Relaxed structures: NaSbO3/BiGaO3 on LaGaO3(001)

Each layer is strained to the substrate's lattice, and an alloy is one ordered cell. In a superlattice, the layers' middles were held while the interfaces relaxed.

Bulk BiGaO3, strained in its (001) plane, started from a⁻a⁻c⁺ tilts (BiGaO3), relaxed in r2SCAN:
{"group": "Pnma", "cell": {"a": 5.509, "b": 7.708, "c": 5.509}, "sites": [["Bi", "4c", 0.0415, 0.75, 0.4933], ["Ga", "4a", 0, 0, 0], ["O", "4c", 0.022, 0.25, 0.0865], ["O", "8d", 0.2069, 0.0434, 0.7039]]}

Bulk BiGaO3, strained in its (001) plane, started from a⁻a⁻c⁻ tilts (BiGaO3), relaxed in r2SCAN:
{"group": "C2/c", "cell": {"a": 9.476, "b": 5.509, "c": 5.509, "beta": 125.53}, "sites": [["Bi", "4e", 0, 0.274, 0.75], ["Ga", "4d", 0.25, 0.25, 0.5], ["O", "4e", 0, 0.1641, 0.25], ["O", "8f", 0.1962, 0.4999, 0.196]]}

A superlattice of the two layers (11 Bi, 11 Ga, 13 Na, 72 O and 13 Sb atoms), relaxed in r2SCAN:
120
Lattice="5.509 0 0 0 5.509 0 0 0 46.0288" pbc="T T T"
O 3.912 1.259 0.408
O 4.302 3.978 0.394
O 0.427 0.161 1.9
Bi 5.446 2.461 1.926
O 2.316 2.902 1.923
Bi 2.777 5.304 1.944
O 3.93 1.211 3.519
O 4.335 3.949 3.553
Ga 5.496 0 3.854
Ga 2.769 2.777 3.89
O 1.161 1.604 4.179
O 1.607 4.363 4.182
Bi 2.709 0.231 5.796
O 3.23 2.635 5.8
Bi 0.032 2.991 5.772
O 5.039 5.394 5.79
O 1.123 1.614 7.374
O 1.631 4.369 7.374
Ga 0 0 7.708
Ga 2.755 2.755 7.708
O 3.878 1.14 8.043
O 4.386 3.895 8.043
O 0.477 0.121 9.636
Bi 5.472 2.526 9.636
O 2.278 2.876 9.636
Bi 2.791 5.28 9.636
O 3.878 1.14 11.228
O 4.386 3.895 11.228
Ga 0 0 11.563
Ga 2.755 2.755 11.563
O 1.123 1.614 11.897
O 1.631 4.369 11.897
Bi 2.718 0.229 13.49
O 3.231 2.633 13.49
Bi 0.037 2.983 13.49
O 5.032 5.388 13.49
O 1.103 1.628 15.083
O 1.633 4.381 15.088
Ga 2.762 2.762 15.413
Ga 5.497 5.498 15.403
O 3.841 1.114 15.725
O 4.36 3.914 15.746
O 0.474 0.136 17.312
O 2.309 2.868 17.327
Bi 2.793 5.291 17.309
Bi 0.006 2.484 17.356
O 3.94 1.174 18.875
O 4.39 3.867 19.05
Ga 0.01 0.024 19.27
Ga 2.75 2.722 19.267
O 1.096 1.63 19.461
O 1.511 4.273 19.609
Bi 0.078 3.04 20.921
Na 2.721 0.163 21.033
O 3.171 2.597 21.219
O 5.054 5.401 21.236
O 1.578 4.306 22.741
O 1.179 1.567 22.803
Sb 5.499 0.006 23.139
Sb 2.784 2.735 23.13
O 3.936 1.174 23.536
O 4.361 3.912 23.485
O 0.513 0.101 25.034
O 2.266 2.888 25.03
Na 5.479 2.564 25.054
Na 2.807 5.309 25.054
O 3.922 1.17 26.592
O 4.354 3.925 26.591
Sb 2.76 2.754 26.937
Sb 0.007 5.507 26.94
O 1.162 1.588 27.278
O 1.603 4.34 27.289
O 3.25 2.632 28.842
Na 0.046 2.944 28.847
O 5.019 5.389 28.842
Na 2.715 0.191 28.851
O 1.157 1.588 30.403
O 1.597 4.342 30.403
Sb 0 0 30.748
Sb 2.755 2.755 30.748
O 3.912 1.167 31.094
O 4.352 3.921 31.094
O 0.489 0.119 32.658
Na 5.465 2.564 32.658
O 2.266 2.874 32.658
Na 2.798 5.319 32.658
O 3.912 1.167 34.223
O 4.352 3.921 34.223
Sb 0 0 34.569
Sb 2.755 2.755 34.569
O 1.157 1.588 34.914
O 1.597 4.342 34.914
Na 2.711 0.19 36.479
O 3.243 2.635 36.479
Na 0.044 2.945 36.479
O 5.02 5.39 36.479
O 1.157 1.578 38.037
O 1.593 4.335 38.034
Sb 2.751 2.749 38.382
Sb 0 5.502 38.394
O 3.91 1.162 38.73
O 4.348 3.915 38.729
O 0.488 0.106 40.306
Na 5.459 2.547 40.292
O 2.249 2.867 40.28
Na 2.798 5.31 40.291
O 3.91 1.155 41.845
O 4.348 3.902 41.846
Sb 2.754 2.738 42.175
Sb 5.506 5.492 42.227
O 1.175 1.568 42.555
O 1.601 4.31 42.558
Na 2.758 0.169 44.056
O 3.247 2.603 44.091
Na 0.017 2.94 44.062
O 5.048 5.37 44.11
O 1.062 1.748 45.812
O 1.729 4.493 45.807
Sb 2.718 2.797 45.95
Ga 0.054 5.502 45.911
